Relaxed surfaces of Pd2Na2Sb (Cmce)

Miller indices refer to the conventional cell with roughly a = 5.8 Å, b = 9.9 Å, c = 8.3 Å. A slab's termination, or an adsorbate's site, needn't be the most stable one. Unless it was free, the lattice is the bulk crystal's, which may come from another functional.

A (010) slab (12 Na, 12 Pd and 6 Sb atoms), relaxed in r2SCAN+rVV10:
30
Lattice="5.615 0 0 0 8.1294 0 0 0 27.8943" pbc="T T F"
Na 0 0.488 7.534
Na 2.807 3.577 7.534
Pd 1.404 6.097 8.422
Pd 4.211 6.097 8.422
Sb 2.807 0.011 9.002
Sb 0 4.053 9.002
Pd 1.404 2.032 9.689
Pd 4.211 2.032 9.689
Na 2.807 4.829 10.742
Na 0 7.365 10.742
Na 2.807 0.759 12.275
Na 0 3.306 12.275
Pd 1.404 6.097 13.271
Pd 4.211 6.097 13.271
Sb 0 0 13.947
Sb 2.807 4.065 13.947
Pd 1.404 2.032 14.623
Pd 4.211 2.032 14.623
Na 0 4.824 15.619
Na 2.807 7.37 15.619
Na 0 0.764 17.152
Na 2.807 3.3 17.152
Pd 1.404 6.097 18.206
Pd 4.211 6.097 18.206
Sb 0 4.076 18.892
Sb 2.807 8.118 18.892
Pd 1.404 2.032 19.473
Pd 4.211 2.032 19.473
Na 2.807 4.552 20.36
Na 0 7.642 20.36
